Relaxed surfaces of LaOF (Pnma)

Miller indices refer to the conventional cell with roughly a = 6.5 Å, b = 3.9 Å, c = 7.2 Å. A slab's termination, or an adsorbate's site, needn't be the most stable one. Unless it was free, the lattice is the bulk crystal's, which may come from another functional.

A (100) slab (8 F, 8 La and 8 O atoms), relaxed in r2SCAN:
24
Lattice="3.8897 0 0 0 7.1144 0 0 0 28.163" pbc="T T F"
F 2.917 4.983 8.085
O 2.917 0.647 8.668
La 0.972 6.412 9.036
La 2.917 2.869 9.473
O 0.972 4.088 9.912
F 0.972 1.121 10.753
F 2.917 5.906 11.039
O 2.917 3.002 11.826
La 0.972 4.297 12.315
La 2.917 0.715 12.634
O 0.972 6.55 13.142
F 0.972 2.388 13.928
F 2.917 4.726 14.235
O 2.917 0.565 15.021
La 0.972 6.399 15.529
La 2.917 2.818 15.848
O 0.972 4.112 16.337
F 0.972 1.208 17.124
F 2.917 5.993 17.41
O 2.917 3.026 18.251
La 0.972 4.246 18.69
La 2.917 0.703 19.127
O 0.972 6.467 19.495
F 0.972 2.131 20.078

A (101) slab (12 F, 12 La and 12 O atoms), relaxed in r2SCAN:
36
Lattice="3.8897 0 0 0 9.5839 0 0 0 28.5971" pbc="T T F"
F 0.972 0.534 6.924
La 2.917 9.085 8.021
F 2.917 6.734 8.372
O 0.972 4.39 8.512
La 2.917 3.379 8.99
O 0.972 8.558 9.242
O 2.917 1.073 9.708
La 0.972 6.27 9.994
O 2.917 5 10.636
La 0.972 0.41 11.099
F 0.972 2.881 11.059
F 2.917 8.044 11.248
F 0.972 6.005 12.554
F 2.917 1.364 12.731
La 2.917 3.884 12.751
O 0.972 8.885 13.231
La 2.917 7.598 13.689
O 0.972 3.241 13.975
O 2.917 5.364 14.622
La 0.972 1.007 14.908
O 2.917 9.305 15.366
La 0.972 4.721 15.846
F 0.972 7.242 15.866
F 2.917 2.601 16.043
F 0.972 0.561 17.349
F 2.917 5.724 17.538
La 2.917 8.195 17.498
O 0.972 3.605 17.962
La 2.917 2.335 18.603
O 0.972 7.533 18.889
O 2.917 0.048 19.355
La 0.972 5.227 19.607
O 2.917 4.215 20.085
F 0.972 1.871 20.225
La 0.972 9.104 20.576
F 2.917 8.071 21.673

A (201) slab (16 F, 16 La and 16 O atoms), relaxed in r2SCAN:
48
Lattice="3.8897 0 0 0 15.6107 0 0 0 29.0102" pbc="T T F"
F 0.972 7.322 7.508
F 2.917 3.835 8.063
La 2.917 6.211 8.454
O 0.972 5.335 9.507
La 0.972 2.962 9.594
O 2.917 1.655 9.825
O 0.972 10.938 10.444
O 2.917 7.344 10.467
La 2.917 9.822 10.601
F 2.917 13.284 11.112
F 2.917 4.399 11.28
La 2.917 0.068 11.548
La 0.972 6.323 11.666
F 0.972 2.147 11.935
F 0.972 8.704 12.33
La 0.972 12.326 12.447
O 0.972 14.793 12.442
O 2.917 10.889 12.631
O 0.972 4.674 13.419
La 2.917 3.315 13.502
F 2.917 6.797 13.471
O 2.917 0.937 13.762
F 2.917 13.551 14.248
La 2.917 9.211 14.298
La 0.972 15.525 14.712
F 0.972 11.186 14.762
O 0.972 8.19 15.248
F 0.972 2.329 15.539
La 0.972 5.811 15.508
O 2.917 4.452 15.592
O 0.972 13.848 16.38
O 2.917 9.944 16.569
La 2.917 12.41 16.564
F 2.917 0.422 16.68
F 2.917 6.979 17.075
La 2.917 2.803 17.345
La 0.972 9.058 17.462
F 0.972 4.727 17.73
F 0.972 11.453 17.898
La 0.972 14.915 18.41
O 0.972 1.782 18.544
O 2.917 13.799 18.566
O 0.972 7.471 19.186
La 2.917 6.164 19.416
O 2.917 3.791 19.503
La 0.972 2.916 20.557
F 0.972 5.291 20.947
F 2.917 1.804 21.502

A (001) slab (8 F, 8 La and 8 O atoms), relaxed in r2SCAN:
24
Lattice="3.8897 0 0 0 6.4216 0 0 0 28.6715" pbc="T T F"
F 2.917 6.164 7.803
La 0.972 4.656 8.428
O 0.972 2.394 8.465
La 2.917 1.726 9.589
O 2.917 4.13 9.615
F 0.972 6.28 10.192
F 0.972 3.185 11.438
O 2.917 1.003 11.936
La 2.917 5.003 11.89
O 0.972 5.527 13.142
La 0.972 1.49 13.241
F 2.917 3.405 13.773
F 2.917 0.195 14.898
La 0.972 4.7 15.431
O 0.972 2.316 15.53
O 2.917 4.214 16.736
La 2.917 1.793 16.782
F 0.972 6.396 17.233
F 0.972 3.069 18.479
O 2.917 0.919 19.057
La 2.917 4.937 19.082
La 0.972 1.445 20.243
O 0.972 5.605 20.207
F 2.917 2.953 20.868
